Relaxed structures: Fm-3m Au(111) on Cmcm HfTe5(010)

14 cells of Au(111) on 2 of HfTe5(010), with [2-31] along [100]; the film is strained by +3.9% and +2.9% in the plane and −4.4% along its normal. The learned potential PET-MAD placed the film on the substrate, for up to three pairs of terminations. DFT then relaxed up to 6 Å on each side of the interface, with the rest of the substrate held and the rest of the film rigid, and the same atoms of each slab alone.

The interface (Au70Hf8Te40), relaxed in r2SCAN+rVV10:
118
Lattice="7.989 0 0 0 13.7101 0 0 0 38.4" pbc="T T F"
Te 1.994 2.042 7.341
Te 5.989 2.042 7.341
Te 1.99 4.798 7.331
Te 5.984 4.798 7.331
Te 0 10.295 8.668
Te 3.994 10.295 8.668
Hf 3.989 3.43 9.021
Hf 7.984 3.43 9.021
Te 1.992 7.726 9.364
Te 5.986 7.726 9.364
Te 1.989 12.84 9.366
Te 5.984 12.84 9.366
Te 3.992 0.887 10.563
Te 7.986 0.887 10.563
Te 3.987 5.972 10.562
Te 7.981 5.972 10.562
Hf 1.999 10.283 10.874
Hf 5.994 10.283 10.874
Te 1.993 3.442 11.213
Te 5.987 3.442 11.213
Te 0 8.903 12.557
Te 3.994 8.903 12.557
Te 0 11.662 12.557
Te 3.994 11.662 12.557
Te 0 2.048 14.663
Te 3.994 2.048 14.663
Te 0 4.807 14.663
Te 3.994 4.807 14.663
Hf 1.998 3.433 16.27
Hf 5.994 3.427 16.299
Te 2.008 10.252 16.26
Te 5.989 10.294 16.324
Te 0.014 7.752 16.791
Te 3.993 7.75 16.802
Te 0.017 12.817 16.764
Te 3.985 12.802 16.769
Te 6.001 0.942 17.838
Te 2.013 1.004 17.828
Te 2 5.864 17.832
Te 5.989 5.891 17.894
Hf 0.081 10.297 18.508
Hf 3.926 10.272 18.517
Te 0.002 3.414 18.574
Te 4.004 3.419 18.575
Te 6.061 8.654 19.821
Te 5.955 11.968 19.892
Te 1.967 12.08 19.854
Te 1.96 8.473 20.019
Au 4.924 2.809 21.819
Au 7.167 4.537 21.846
Au 5.498 0.077 21.921
Au 7.808 1.843 21.865
Au 2.061 3.635 21.865
Au 1.41 6.349 21.884
Au 2.717 0.93 21.95
Au 4.251 5.529 21.962
Au 0.868 9.915 22.011
Au 6.609 7.248 22.051
Au 3.797 8.433 22.118
Au 6.035 10.342 22.067
Au 3.414 11.546 22.088
Au 0.414 12.826 22.053
Au 4.355 1.094 24.248
Au 1.453 2.054 24.249
Au 6.603 3.011 24.233
Au 0.865 4.944 24.234
Au 0.39 7.944 24.16
Au 5.009 11.866 24.249
Au 7.199 0.148 24.268
Au 3.734 3.937 24.251
Au 6.026 5.855 24.292
Au 3.131 6.848 24.272
Au 5.519 8.812 24.289
Au 2.64 9.877 24.275
Au 7.77 10.927 24.276
Au 2.137 12.852 24.268
Au 0.912 0.387 26.511
Au 6.048 1.366 26.511
Au 3.195 2.345 26.511
Au 0.342 3.324 26.511
Au 5.478 4.304 26.511
Au 2.624 5.283 26.511
Au 7.76 6.262 26.511
Au 4.907 7.242 26.511
Au 2.054 8.221 26.511
Au 7.189 9.2 26.511
Au 4.336 10.179 26.511
Au 1.483 11.159 26.511
Au 6.619 12.138 26.511
Au 3.765 13.117 26.511
Au 2.623 0.709 28.774
Au 7.758 1.688 28.774
Au 4.905 2.667 28.774
Au 2.052 3.646 28.774
Au 7.188 4.626 28.774
Au 4.335 5.605 28.774
Au 1.481 6.584 28.774
Au 6.617 7.564 28.774
Au 3.764 8.543 28.774
Au 0.911 9.522 28.774
Au 6.046 10.502 28.774
Au 3.193 11.481 28.774
Au 0.34 12.46 28.774
Au 5.476 13.44 28.774
Au 7.186 0.055 31.081
Au 4.333 1.034 31.081
Au 1.479 2.014 31.081
Au 6.615 2.993 31.081
Au 3.762 3.972 31.081
Au 0.909 4.951 31.081
Au 6.045 5.931 31.081
Au 3.191 6.91 31.081
Au 0.338 7.889 31.081
Au 5.474 8.868 31.081
Au 2.621 9.848 31.081
Au 7.757 10.827 31.081
Au 4.903 11.806 31.081
Au 2.05 12.786 31.081

The strained slab of Fm-3m Au(111) alone (Au70), relaxed in r2SCAN+rVV10:
70
Lattice="7.989 0 0 0 13.7101 0 0 0 22.4" pbc="T T F"
Au 2.641 0.748 6.658
Au 7.778 1.727 6.658
Au 4.927 2.705 6.659
Au 2.072 3.685 6.658
Au 7.205 4.664 6.658
Au 4.353 5.646 6.659
Au 1.499 6.62 6.658
Au 6.637 7.604 6.659
Au 3.783 8.584 6.658
Au 0.931 9.559 6.658
Au 6.069 10.542 6.658
Au 3.211 11.521 6.658
Au 0.361 12.498 6.658
Au 5.496 13.476 6.659
Au 7.205 0.087 8.941
Au 4.351 1.065 8.941
Au 1.498 2.046 8.942
Au 6.634 3.025 8.942
Au 3.781 4.004 8.941
Au 0.927 4.983 8.942
Au 6.063 5.963 8.941
Au 3.209 6.942 8.941
Au 0.358 7.921 8.942
Au 5.492 8.901 8.941
Au 2.639 9.88 8.942
Au 7.776 10.858 8.942
Au 4.922 11.837 8.941
Au 2.068 12.818 8.942
Au 0.927 0.41 11.199
Au 6.062 1.39 11.199
Au 3.209 2.369 11.199
Au 0.356 3.348 11.199
Au 5.492 4.328 11.199
Au 2.639 5.307 11.199
Au 7.774 6.286 11.199
Au 4.921 7.266 11.199
Au 2.068 8.245 11.199
Au 7.204 9.224 11.199
Au 4.351 10.203 11.199
Au 1.497 11.183 11.199
Au 6.633 12.162 11.199
Au 3.78 13.141 11.199
Au 2.637 0.733 13.462
Au 7.773 1.712 13.462
Au 4.919 2.691 13.462
Au 2.066 3.671 13.462
Au 7.202 4.65 13.462
Au 4.349 5.629 13.462
Au 1.496 6.608 13.462
Au 6.631 7.588 13.462
Au 3.778 8.567 13.462
Au 0.925 9.546 13.462
Au 6.061 10.526 13.462
Au 3.208 11.505 13.462
Au 0.354 12.484 13.462
Au 5.49 13.463 13.462
Au 7.2 0.079 15.769
Au 4.347 1.058 15.769
Au 1.494 2.038 15.769
Au 6.63 3.017 15.769
Au 3.776 3.996 15.769
Au 0.923 4.975 15.769
Au 6.059 5.955 15.769
Au 3.206 6.934 15.769
Au 0.352 7.913 15.769
Au 5.488 8.892 15.769
Au 2.635 9.872 15.769
Au 7.771 10.851 15.769
Au 4.918 11.83 15.769
Au 2.064 12.81 15.769
